Relaxed structures from a DFT study of Ge on In's site in free-standing monolayer InSe

They can include metastable forms and reference structures, such as a clean host or a free molecule. Learned potentials proposed many of the starting structures, and made any amorphous part.

A slab (GeIn71Se72, net moment 1 μB), relaxed in HSE06:
144
Lattice="24.2335 0 0 -12.1167 20.9868 0 0 0 21" pbc="T T F"
Se 10.056 19.798 7.786
Se 0.004 2.334 7.893
Se 4.041 2.332 7.904
Se 8.074 2.33 7.909
Se 12.111 2.331 7.899
Se 16.149 2.334 7.882
Se 20.192 2.346 7.859
Se -2.018 5.838 7.883
Se 2.021 5.827 7.902
Se 6.055 5.827 7.908
Se 10.093 5.827 7.901
Se 14.133 5.83 7.891
Se 18.175 5.836 7.884
Se -4.036 9.331 7.889
Se 0.003 9.328 7.895
Se 4.038 9.322 7.903
Se 8.074 9.323 7.898
Se 12.116 9.325 7.89
Se 16.157 9.329 7.887
Se -6.054 12.826 7.889
Se -2.017 12.827 7.893
Se 2.018 12.823 7.893
Se 6.055 12.818 7.89
Se 10.096 12.819 7.882
Se 14.141 12.823 7.884
Se -8.071 16.322 7.886
Se -4.037 16.326 7.897
Se -0.003 16.324 7.894
Se 4.03 16.318 7.877
Se 8.067 16.308 7.863
Se 12.128 16.316 7.861
Se -10.096 19.826 7.9
Se -6.061 19.824 7.905
Se -2.024 19.823 7.904
Se 2.011 19.822 7.89
Se 6.039 19.82 7.863
In 16.15 0.002 9.136
In -2.02 3.5 9.121
In 2.016 3.493 9.149
In 14.134 3.499 9.144
In 18.173 3.499 9.127
In -4.038 6.998 9.14
In 0 6.996 9.147
In 12.115 6.995 9.148
In 16.155 6.997 9.14
In -6.057 10.494 9.142
In -2.018 10.495 9.146
In 10.097 10.491 9.143
In 14.137 10.493 9.14
In -8.075 13.992 9.141
In -4.037 13.992 9.147
In 0.001 13.992 9.147
In 4.039 13.991 9.141
In 8.076 13.986 9.136
In 12.117 13.99 9.127
In -10.096 17.489 9.125
In -6.058 17.49 9.15
In 2.019 17.489 9.142
In 6.054 17.487 9.118
In 10.093 17.497 9.073
In 8.081 20.981 9.072
In 4.033 0 9.153
In 8.075 -0.001 9.163
In 12.114 0 9.154
In 6.056 3.497 9.163
In 10.095 3.497 9.157
In 4.036 6.994 9.162
In 8.076 6.994 9.157
In 2.02 10.494 9.151
In 6.057 10.491 9.153
In -2.019 17.489 9.153
In 12.055 20.956 9.152
In 16.175 0.002 11.936
In 20.226 0.026 11.869
In 2.02 3.49 11.946
In 14.137 3.498 11.943
In 18.172 3.501 11.926
In 22.204 3.498 11.917
In -4.036 6.996 11.94
In -0.002 6.995 11.946
In 12.117 6.996 11.947
In 16.155 6.997 11.939
In -6.056 10.494 11.941
In -2.017 10.494 11.945
In 10.098 10.494 11.943
In 14.137 10.493 11.939
In -8.075 13.992 11.941
In -4.036 13.992 11.946
In 0.005 13.994 11.946
In 4.046 13.999 11.941
In 8.089 14.007 11.936
In 12.118 13.987 11.927
In -6.059 17.487 11.949
In 2.03 17.492 11.941
In 6.074 17.498 11.916
In 10.135 17.504 11.87
In 14.132 17.48 11.922
Ge 0.046 0.022 12.016
In 4.034 0.003 11.951
In 12.125 -0.001 11.954
In 6.058 3.498 11.962
In 10.097 3.497 11.957
In 4.034 6.993 11.962
In 8.077 6.996 11.956
In 2.022 10.496 11.95
In 6.061 10.5 11.953
In -2.015 17.489 11.952
In -4.041 20.984 11.963
Se 10.192 19.877 13.096
Se -0.019 2.298 13.176
Se 4.033 2.329 13.214
Se 8.079 2.332 13.214
Se 12.122 2.333 13.204
Se 16.162 2.334 13.19
Se 20.194 2.325 13.171
Se -2.019 5.82 13.194
Se 2.009 5.818 13.206
Se 6.058 5.831 13.213
Se 10.1 5.831 13.207
Se 14.139 5.83 13.197
Se 18.176 5.827 13.188
Se -4.038 9.327 13.196
Se 0.001 9.327 13.2
Se 4.041 9.332 13.207
Se 8.081 9.332 13.204
Se 12.118 9.33 13.197
Se 16.156 9.328 13.193
Se -6.057 12.825 13.196
Se -2.016 12.827 13.199
Se 2.028 12.832 13.199
Se 6.07 12.841 13.194
Se 10.102 12.83 13.189
Se 14.134 12.827 13.189
Se -8.085 16.325 13.195
Se -4.037 16.323 13.202
Se 0.011 16.326 13.199
Se 4.06 16.335 13.187
Se 12.109 16.326 13.173
Se 8.114 16.361 13.157
Se -10.129 19.819 13.184
Se -6.07 19.817 13.209
Se -2.013 19.82 13.208
Se 2.039 19.823 13.195
Se 6.109 19.833 13.157

A slab (GeIn71Se72, charge -1), relaxed in HSE06:
144
Lattice="24.2335 0 0 -12.1167 20.9868 0 0 0 21" pbc="T T F"
Se -0.008 2.423 7.478
Se -10.024 19.77 7.479
Se 4.06 2.344 7.578
Se 8.107 2.336 7.637
Se 2.038 5.888 7.608
Se 6.076 5.853 7.637
Se -5.998 19.807 7.608
Se 12.143 2.332 7.689
Se 16.178 2.323 7.729
Se -2.032 5.838 7.673
Se 10.116 5.841 7.674
Se 14.149 5.828 7.706
Se 18.18 5.809 7.72
Se -4.045 9.325 7.7
Se 0 9.349 7.668
Se 12.122 9.339 7.705
Se 16.155 9.327 7.713
Se 4.054 9.362 7.667
Se 8.091 9.35 7.688
Se -6.063 12.821 7.7
Se -2.015 12.828 7.689
Se 2.034 12.844 7.701
Se 10.1 12.849 7.728
Se 14.121 12.84 7.719
Se 6.077 12.861 7.717
Se -8.077 16.308 7.671
Se -4.021 16.312 7.668
Se 0.024 16.326 7.701
Se -1.982 19.817 7.667
Se 2.06 19.819 7.717
Se 20.195 2.259 7.789
Se 4.076 16.345 7.752
Se 8.133 16.39 7.844
Se 12.054 16.36 7.788
Se 6.144 19.835 7.845
Se 10.243 19.905 7.931
In 1.991 3.505 8.782
In -8.085 20.959 8.782
In 8.097 0 8.894
In -1.961 3.472 8.888
In 6.06 3.499 8.859
In 10.109 3.5 8.916
In 0.008 6.997 8.896
In 4.049 7.012 8.894
In 8.085 7.004 8.916
In 12.127 7.001 8.947
In -2.018 10.493 8.939
In 2.024 10.499 8.93
In 6.067 10.516 8.941
In -4.038 13.993 8.939
In 0.004 13.993 8.949
In -6.054 17.495 8.895
In -2.012 17.49 8.929
In -10.091 17.553 8.887
In 0.025 20.983 8.941
In 14.156 3.492 8.961
In 18.199 3.479 8.997
In -4.03 6.988 8.955
In 16.168 6.99 8.964
In -6.056 10.495 8.96
In 10.103 10.513 8.96
In 14.138 10.507 8.964
In -8.08 14.003 8.954
In 4.051 14.004 8.978
In 8.093 14.021 9.002
In 12.113 14.021 8.996
In 2.037 17.492 8.978
In 4.072 20.984 9.003
In 0.341 0.199 9.051
In 6.078 17.5 9.071
In 10.131 17.594 9.17
In 8.185 20.964 9.171
In 3.98 0.009 11.58
In 1.999 3.444 11.58
In 8.051 0 11.692
In 22.241 3.428 11.694
In 6.053 3.494 11.656
In 10.093 3.497 11.715
In 0.008 6.968 11.695
In 4.026 6.973 11.692
In 8.075 6.992 11.714
In 12.12 6.998 11.745
In -2.023 10.481 11.738
In 2.01 10.474 11.729
In 6.042 10.475 11.738
In -4.052 13.995 11.737
In -0.015 13.982 11.747
In -6.079 17.51 11.694
In -2.041 17.49 11.729
In 14.088 17.546 11.692
In -0.024 20.982 11.739
In 14.142 3.494 11.76
In 18.192 3.472 11.794
In 16.166 6.99 11.763
In 20.208 6.968 11.753
In -6.057 10.494 11.759
In 10.097 10.5 11.759
In 14.137 10.505 11.763
In 4.022 13.976 11.778
In 8.05 13.966 11.796
In 12.103 14.018 11.792
In 16.138 14.017 11.752
In 1.998 17.482 11.778
Ge 11.954 20.897 11.821
In 4.004 20.975 11.797
In 6.031 17.473 11.87
In 10.023 17.572 11.989
In 8.114 20.88 11.99
Se 0.056 2.221 12.875
Se 4.024 2.323 12.863
Se 8.059 2.336 12.94
Se 2.02 5.774 12.912
Se 6.053 5.811 12.94
Se -6.107 19.849 12.911
Se -10.169 19.925 12.872
Se 12.1 2.333 12.987
Se 16.143 2.335 13.038
Se 20.227 2.352 13.043
Se -1.988 5.779 12.955
Se 10.091 5.826 12.976
Se 14.133 5.832 13.007
Se 18.182 5.829 13.021
Se -4.034 9.314 12.999
Se -0.005 9.296 12.972
Se 4.024 9.292 12.973
Se 8.071 9.312 12.986
Se 12.118 9.324 13.006
Se 16.156 9.328 13.011
Se -6.068 12.837 12.998
Se -2.038 12.815 12.992
Se 1.991 12.796 13.002
Se 6.024 12.776 13.028
Se 10.094 12.812 13.037
Se 14.139 12.831 13.02
Se -4.07 16.335 12.972
Se -0.04 16.313 13.002
Se 12.151 16.339 13.042
Se -8.107 16.376 12.954
Se -2.058 19.825 12.973
Se 1.959 19.815 13.028
Se 8.008 16.231 13.11
Se 3.977 16.287 13.061
Se 5.944 19.805 13.111
Se 9.78 19.636 13.522

A slab (GeIn71Se72, charge -1), relaxed in HSE06:
144
Lattice="24.2335 0 0 -12.1167 20.9868 0 0 0 21" pbc="T T F"
Se -10.001 19.78 7.483
Se 10.004 19.78 7.48
Se -8.033 16.276 7.634
Se 8.037 16.277 7.635
Se 12.118 16.302 7.607
Se 8.061 2.337 7.743
Se 12.118 2.333 7.74
Se 16.176 2.338 7.743
Se 10.092 5.82 7.733
Se 14.145 5.82 7.733
Se -4.015 9.291 7.745
Se 4.019 9.292 7.745
Se 8.067 9.306 7.717
Se 12.118 9.307 7.702
Se 16.17 9.306 7.717
Se -6.035 12.794 7.695
Se -2.009 12.801 7.728
Se 2.012 12.801 7.728
Se 6.038 12.794 7.696
Se 10.088 12.8 7.665
Se 14.149 12.8 7.665
Se -4.018 16.311 7.694
Se 0.002 16.316 7.716
Se 4.022 16.311 7.693
Se -6.039 19.827 7.697
Se -2.015 19.826 7.725
Se 2.019 19.826 7.725
Se 6.043 19.827 7.697
Se 3.981 2.366 7.809
Se 20.255 2.367 7.808
Se 6.042 5.816 7.754
Se 18.195 5.816 7.754
Se 0.002 9.284 7.776
Se -1.988 5.747 7.864
Se 1.991 5.747 7.864
Se 0.001 2.151 7.953
In -10.073 17.519 8.803
In 10.077 17.52 8.803
In 10.095 10.485 8.944
In 14.141 10.485 8.945
In -8.067 13.975 8.922
In 8.07 13.976 8.923
In 12.118 13.993 8.887
In -6.058 17.481 8.92
In 6.062 17.481 8.92
In -8.13 20.946 8.906
In 8.134 20.946 8.905
In 6.034 3.486 9.019
In 10.088 3.49 8.99
In 14.149 3.49 8.99
In 18.203 3.486 9.019
In -4.017 6.965 9.028
In 4.02 6.965 9.028
In 8.066 6.982 8.987
In 12.118 6.986 8.974
In 16.171 6.982 8.987
In -6.041 10.474 8.969
In -2.012 10.476 9.004
In 2.015 10.476 9.004
In 6.045 10.474 8.969
In -4.034 13.983 8.956
In 0.002 13.985 8.975
In 4.038 13.984 8.956
In -2.018 17.487 8.964
In 2.022 17.487 8.964
In -4.046 20.982 8.979
In 0.002 20.983 8.986
In 4.05 20.983 8.98
In 0.001 6.97 9.091
In 12.117 20.564 9.069
In -1.943 3.411 9.183
In 1.945 3.41 9.183
In 10.139 17.55 11.601
In 14.099 17.546 11.602
In 3.966 0.012 11.713
In 20.273 0.013 11.712
In 10.101 10.5 11.743
In 14.136 10.5 11.743
In -8.09 14.017 11.72
In 8.094 14.018 11.721
In 12.118 14.002 11.683
In -6.085 17.496 11.719
In 6.089 17.496 11.719
In 8.05 0.002 11.777
In 12.119 -0.002 11.785
In 16.188 0.003 11.778
Ge 0.004 0.193 11.849
In 6.033 3.496 11.815
In 10.089 3.491 11.789
In 14.147 3.492 11.789
In 18.204 3.497 11.815
In -4.043 7.027 11.822
In 4.046 7.027 11.822
In 8.074 6.993 11.786
In 12.118 6.993 11.772
In 16.163 6.993 11.786
In -6.064 10.516 11.767
In -2.022 10.513 11.803
In 2.026 10.513 11.803
In 6.068 10.516 11.767
In -4.049 14.009 11.755
In 0.002 14.007 11.773
In 4.052 14.01 11.755
In -2.027 17.497 11.763
In 2.031 17.497 11.763
In 0.002 7.025 11.89
In -1.915 3.517 12.001
In 1.917 3.516 12.002
Se 12.118 16.348 12.884
Se -8.128 16.356 12.936
Se 8.133 16.358 12.935
Se -10.22 19.838 12.908
Se 10.226 19.842 12.907
Se 8.076 2.327 13.046
Se 12.118 2.331 13.037
Se 16.161 2.327 13.046
Se 10.102 5.831 13.033
Se 14.134 5.831 13.033
Se 8.089 9.342 13.014
Se 12.118 9.336 13.004
Se 16.148 9.342 13.014
Se 10.113 12.842 12.969
Se 14.125 12.842 12.969
Se -6.08 12.857 13
Se -2.029 12.863 13.027
Se 2.032 12.863 13.027
Se 6.084 12.857 13
Se -4.062 16.344 12.998
Se 0.002 16.343 13.018
Se 4.066 16.344 12.998
Se -6.118 19.821 12.977
Se -2.032 19.823 13.024
Se 2.036 19.823 13.024
Se 6.123 19.822 12.976
Se 4.044 2.294 13.062
Se 20.193 2.294 13.062
Se 6.07 5.838 13.063
Se 18.167 5.838 13.063
Se -2.057 5.926 13.133
Se 2.06 5.926 13.133
Se -4.061 9.377 13.053
Se 0.002 9.394 13.086
Se 4.064 9.377 13.053
Se 0.001 2.66 13.52

A slab (GeIn71Se72, charge +1), relaxed in rev-vdW-DF2:
144
Lattice="24.2958 0 0 -12.1479 21.0408 0 0 0 21" pbc="T T F"
Se 8.107 2.336 7.834
Se 12.148 2.336 7.835
Se 16.189 2.336 7.833
Se 4.074 2.351 7.773
Se 20.223 2.352 7.77
Se 10.124 5.845 7.835
Se 14.172 5.845 7.835
Se -2.028 5.862 7.804
Se 2.028 5.861 7.806
Se 6.076 5.853 7.834
Se 18.22 5.853 7.833
Se -4.05 9.355 7.838
Se 0 9.355 7.831
Se 4.051 9.354 7.838
Se 8.097 9.352 7.835
Se 12.148 9.35 7.835
Se 16.199 9.352 7.835
Se -6.072 12.856 7.838
Se -2.024 12.859 7.833
Se 2.024 12.859 7.833
Se 6.072 12.855 7.838
Se 10.118 12.852 7.833
Se 14.179 12.852 7.832
Se 12.148 16.337 7.772
Se -8.086 16.355 7.806
Se -4.046 16.363 7.83
Se 0 16.364 7.833
Se 4.046 16.363 7.83
Se 8.086 16.353 7.804
Se -6.058 19.867 7.806
Se -2.021 19.871 7.838
Se 2.021 19.871 7.837
Se 6.059 19.867 7.805
Se 0.001 2.349 7.884
Se -10.115 19.868 7.88
Se 10.115 19.867 7.88
In 0 0.001 9.056
In 4.103 0.035 9.078
In 8.107 -0.001 9.122
In 12.148 0.003 9.131
In 16.189 -0.001 9.121
In 20.192 0.036 9.078
In 2.086 3.538 9.08
In 6.089 3.515 9.11
In 10.131 3.51 9.126
In 14.165 3.51 9.126
In 18.208 3.515 9.108
In 22.211 3.539 9.077
In -4.052 7.021 9.122
In 0 7.02 9.108
In 4.053 7.021 9.123
In 8.106 7.018 9.126
In 12.148 7.013 9.126
In 16.19 7.018 9.126
In -2.024 10.525 9.125
In 2.025 10.525 9.126
In 6.077 10.519 9.131
In 10.123 10.512 9.126
In 14.173 10.512 9.126
In 18.219 10.519 9.131
In -8.094 14.02 9.122
In -4.045 14.026 9.125
In 0 14.027 9.126
In 4.046 14.026 9.125
In 8.094 14.02 9.122
In 12.148 14.01 9.109
In -6.069 17.532 9.108
In -2.021 17.531 9.125
In 2.021 17.531 9.125
In 6.069 17.531 9.106
In 10.126 17.468 9.076
In 14.168 17.47 9.077
Ge -12.145 21.038 11.803
In 8.088 0 11.933
In 12.149 0.002 11.939
In 16.209 0 11.932
In 4.081 0.058 11.873
In 20.218 0.058 11.872
In 2.088 3.502 11.874
In 6.09 3.516 11.922
In 10.13 3.509 11.934
In 14.167 3.509 11.933
In 18.206 3.515 11.919
In 22.206 3.504 11.871
In -4.043 7.004 11.933
In 0 7.005 11.914
In 4.044 7.004 11.934
In 8.104 7.018 11.934
In 12.148 7.013 11.934
In 16.193 7.018 11.933
In -6.076 10.52 11.939
In -2.023 10.52 11.932
In 2.023 10.52 11.932
In 6.076 10.519 11.939
In 10.122 10.514 11.933
In 14.174 10.514 11.933
In -8.104 14.037 11.932
In -4.049 14.028 11.932
In 0 14.027 11.933
In 4.049 14.028 11.931
In 8.105 14.037 11.933
In 12.148 14.009 11.921
In -6.08 17.538 11.914
In -2.025 17.533 11.932
In 2.026 17.533 11.931
In 6.081 17.537 11.912
In 10.158 17.479 11.87
In 14.137 17.48 11.872
Se -0.001 2.148 13
Se -10.285 19.967 13.004
Se 10.288 19.965 13.001
Se 4.056 2.341 13.228
Se 8.096 2.337 13.219
Se 12.148 2.338 13.229
Se 16.201 2.337 13.218
Se 20.24 2.342 13.226
Se -2.004 5.798 13.21
Se 2.004 5.798 13.21
Se 6.073 5.842 13.219
Se 10.123 5.844 13.225
Se 14.174 5.844 13.225
Se 18.224 5.842 13.217
Se -4.044 9.341 13.221
Se 0 9.333 13.215
Se 4.044 9.341 13.222
Se 8.099 9.352 13.23
Se 12.148 9.353 13.225
Se 16.197 9.351 13.229
Se -6.081 12.869 13.221
Se -2.026 12.857 13.223
Se 2.027 12.857 13.223
Se 6.081 12.869 13.221
Se 10.125 12.861 13.218
Se 14.171 12.861 13.218
Se -8.129 16.406 13.208
Se -4.065 16.374 13.215
Se 0 16.367 13.223
Se 4.066 16.374 13.214
Se 8.128 16.406 13.209
Se 12.148 16.358 13.225
Se -6.124 19.876 13.21
Se -2.036 19.872 13.221
Se 2.038 19.872 13.221
Se 6.125 19.876 13.208

A slab (GeIn71Se72, net moment 1 μB), relaxed in rev-vdW-DF2:
144
Lattice="24.2958 0 0 -12.1479 21.0408 0 0 0 21" pbc="T T F"
Se 4.068 2.349 7.777
Se 8.107 2.337 7.828
Se 12.148 2.337 7.834
Se 16.189 2.337 7.829
Se 20.229 2.348 7.779
Se -0.001 2.36 7.83
Se 10.125 5.845 7.833
Se 14.172 5.845 7.834
Se -2.028 5.863 7.803
Se 2.028 5.863 7.803
Se 6.078 5.852 7.828
Se 18.219 5.852 7.829
Se -4.051 9.357 7.833
Se 0 9.358 7.827
Se 4.051 9.357 7.832
Se 8.098 9.352 7.833
Se 12.148 9.35 7.833
Se 16.199 9.352 7.833
Se -6.07 12.854 7.832
Se -2.023 12.859 7.83
Se 2.024 12.859 7.83
Se 6.07 12.854 7.832
Se 10.118 12.851 7.828
Se 14.178 12.851 7.828
Se 12.148 16.344 7.777
Se -8.085 16.353 7.802
Se -4.043 16.362 7.826
Se 0 16.364 7.83
Se 4.043 16.362 7.827
Se 8.084 16.352 7.802
Se -10.101 19.86 7.823
Se -6.056 19.866 7.802
Se -2.019 19.871 7.832
Se 2.02 19.871 7.833
Se 6.057 19.866 7.803
Se 10.102 19.86 7.824
In 4.081 0.017 9.067
In 12.148 0.001 9.127
In 16.192 -0.002 9.117
In 20.216 0.017 9.07
In 2.057 3.525 9.069
In 6.082 3.511 9.103
In 10.128 3.509 9.123
In 14.169 3.509 9.123
In 18.215 3.511 9.104
In 22.239 3.526 9.071
In -4.05 7.02 9.117
In 0 7.017 9.103
In 4.05 7.02 9.116
In 8.103 7.016 9.123
In 12.148 7.014 9.126
In 16.194 7.016 9.123
In -6.075 10.52 9.127
In -2.025 10.524 9.121
In 2.025 10.524 9.12
In 6.075 10.52 9.126
In 10.123 10.516 9.123
In 14.173 10.516 9.123
In -8.094 14.023 9.116
In -4.046 14.026 9.12
In 0 14.027 9.122
In 4.047 14.025 9.12
In 8.094 14.023 9.116
In 12.148 14.018 9.102
In -6.07 17.532 9.101
In -2.022 17.533 9.12
In 2.022 17.533 9.121
In 6.071 17.532 9.102
In 10.122 17.498 9.068
In 14.173 17.499 9.067
In -12.147 21.038 9.059
In -4.043 21.039 9.116
Ge -0.002 0.002 11.868
In 4.069 0.033 11.867
In 12.148 0 11.935
In 20.228 0.032 11.87
In 2.064 3.508 11.868
In 6.081 3.511 11.914
In 10.126 3.508 11.93
In 14.17 3.508 11.931
In 18.215 3.511 11.915
In 22.232 3.509 11.87
In -4.042 7.009 11.929
In 0 7.008 11.91
In 4.043 7.008 11.928
In 8.101 7.015 11.93
In 12.148 7.014 11.934
In 16.195 7.015 11.931
In -6.074 10.521 11.935
In -2.024 10.52 11.928
In 2.024 10.52 11.928
In 6.074 10.52 11.934
In 10.123 10.517 11.93
In 14.173 10.517 11.93
In -8.1 14.036 11.927
In -4.049 14.028 11.928
In 0 14.027 11.93
In 4.049 14.028 11.928
In 8.1 14.036 11.927
In 12.148 14.019 11.913
In -6.079 17.537 11.909
In -2.025 17.534 11.928
In 2.025 17.534 11.928
In 6.079 17.537 11.909
In 10.141 17.5 11.867
In 14.154 17.502 11.867
In -4.058 21.038 11.928
In 4.058 21.038 11.928
Se 0 2.216 13.05
Se -10.233 19.936 13.048
Se 10.232 19.932 13.05
Se 4.046 2.336 13.202
Se 8.093 2.338 13.211
Se 12.148 2.338 13.223
Se 16.202 2.338 13.212
Se 20.25 2.336 13.204
Se -2.008 5.814 13.205
Se 2.009 5.813 13.203
Se 6.071 5.84 13.211
Se 10.122 5.844 13.222
Se 14.174 5.844 13.222
Se 18.225 5.841 13.212
Se -4.045 9.346 13.218
Se 0 9.338 13.21
Se 4.045 9.345 13.218
Se 8.099 9.351 13.222
Se 12.148 9.353 13.222
Se 16.197 9.352 13.223
Se -6.077 12.866 13.218
Se -2.026 12.858 13.219
Se 2.026 12.858 13.218
Se 6.077 12.865 13.217
Se 10.126 12.863 13.211
Se 14.17 12.863 13.211
Se -8.119 16.397 13.202
Se -4.061 16.372 13.21
Se 0 16.367 13.219
Se 4.061 16.372 13.21
Se 8.118 16.395 13.203
Se 12.148 16.369 13.2
Se -6.111 19.874 13.202
Se -2.033 19.871 13.218
Se 2.033 19.871 13.218
Se 6.11 19.873 13.203

A slab (GeIn71Se72, charge -1), relaxed in rev-vdW-DF2:
144
Lattice="24.2958 0 0 -12.1479 21.0408 0 0 0 21" pbc="T T F"
Se -10.016 19.83 7.519
Se 10.017 19.83 7.518
Se 12.148 9.338 7.747
Se -6.056 12.831 7.742
Se 6.055 12.83 7.741
Se 10.115 12.84 7.715
Se 14.181 12.841 7.716
Se -8.061 16.325 7.689
Se 8.061 16.325 7.688
Se -4.031 16.353 7.736
Se 4.03 16.353 7.735
Se 12.148 16.355 7.668
Se -6.053 19.876 7.737
Se 6.052 19.875 7.735
Se 8.089 2.342 7.774
Se 12.148 2.338 7.775
Se 16.206 2.342 7.772
Se 4.012 2.363 7.813
Se 20.284 2.363 7.811
Se 6.063 5.835 7.783
Se 10.118 5.839 7.77
Se 14.177 5.839 7.769
Se 18.232 5.835 7.782
Se -4.033 9.322 7.777
Se 0 9.318 7.797
Se 4.033 9.322 7.778
Se 8.09 9.337 7.758
Se 16.206 9.337 7.758
Se -2.018 12.838 7.764
Se 2.017 12.838 7.764
Se 0 16.358 7.756
Se -2.019 19.874 7.762
Se 2.018 19.874 7.761
Se 0 2.182 7.932
Se -2.002 5.78 7.853
Se 2.002 5.779 7.854
In -10.101 17.579 8.894
In 10.101 17.579 8.893
In -6.061 10.504 9.047
In 6.061 10.504 9.047
In 10.121 10.519 9.027
In 14.174 10.519 9.027
In -8.091 14.016 9.01
In -4.047 14.02 9.034
In 0 14.021 9.048
In 4.046 14.02 9.033
In 8.09 14.016 9.009
In 12.148 14.036 8.977
In -6.073 17.527 9.002
In -2.025 17.531 9.041
In 2.024 17.531 9.04
In 6.073 17.527 8.999
In -8.149 20.998 8.973
In 4.053 21.035 9.049
In 8.149 20.998 8.97
In 6.057 3.496 9.076
In 10.116 3.502 9.061
In 14.18 3.502 9.06
In 18.239 3.496 9.074
In -4.032 6.985 9.084
In 0 6.99 9.122
In 4.031 6.985 9.085
In 8.089 7.005 9.059
In 12.148 7.008 9.05
In 16.207 7.005 9.058
In -2.02 10.505 9.068
In 2.021 10.505 9.068
In 12.147 20.663 9.148
In -4.053 21.035 9.051
In 0 21.036 9.059
In -1.964 3.432 9.175
In 1.964 3.432 9.176
In -10.157 17.603 11.704
In 10.156 17.602 11.703
In 3.985 0.006 11.79
In 20.311 0.005 11.787
In 10.125 10.531 11.833
In 14.171 10.53 11.833
In -4.058 14.041 11.842
In 4.058 14.041 11.841
In 12.148 14.044 11.781
In -8.11 14.055 11.816
In 8.11 14.054 11.815
In -6.095 17.54 11.808
In -2.033 17.54 11.848
In 2.032 17.539 11.847
In 6.095 17.54 11.805
In 8.076 0.002 11.857
In 16.219 0.002 11.855
In 6.059 3.506 11.88
In 10.117 3.504 11.867
In 14.179 3.504 11.866
In 18.238 3.506 11.878
In -4.05 7.031 11.889
In 0 7.03 11.929
In 4.05 7.032 11.89
In 8.095 7.014 11.865
In 12.148 7.015 11.856
In 16.201 7.014 11.865
In -6.079 10.538 11.853
In -2.028 10.532 11.876
In 2.028 10.532 11.876
In 6.079 10.538 11.853
In 0 14.037 11.855
In 0 21.038 11.866
Ge -0.001 0.187 12.022
In -1.963 3.518 11.993
In 1.963 3.518 11.995
Se 12.148 16.4 13.017
Se 8.107 9.364 13.136
Se 12.148 9.362 13.128
Se 16.189 9.364 13.136
Se -6.092 12.884 13.125
Se -2.033 12.883 13.144
Se 2.033 12.883 13.144
Se 6.092 12.884 13.124
Se 10.136 12.877 13.099
Se 14.159 12.877 13.099
Se -8.147 16.405 13.063
Se -4.07 16.381 13.122
Se 0 16.378 13.137
Se 4.071 16.381 13.121
Se 8.146 16.405 13.061
Se -10.202 19.889 13.084
Se -6.127 19.875 13.096
Se -2.036 19.872 13.144
Se 2.036 19.872 13.143
Se 6.127 19.875 13.093
Se 10.201 19.888 13.082
Se 4.054 2.307 13.159
Se 8.097 2.336 13.159
Se 12.148 2.338 13.152
Se 16.2 2.336 13.157
Se 20.242 2.306 13.157
Se 6.081 5.85 13.169
Se 10.126 5.847 13.151
Se 14.17 5.847 13.15
Se 18.215 5.849 13.168
Se -2.047 5.9 13.216
Se 2.046 5.9 13.217
Se -4.065 9.384 13.163
Se 0 9.392 13.184
Se 4.065 9.384 13.163
Se 0 2.561 13.482
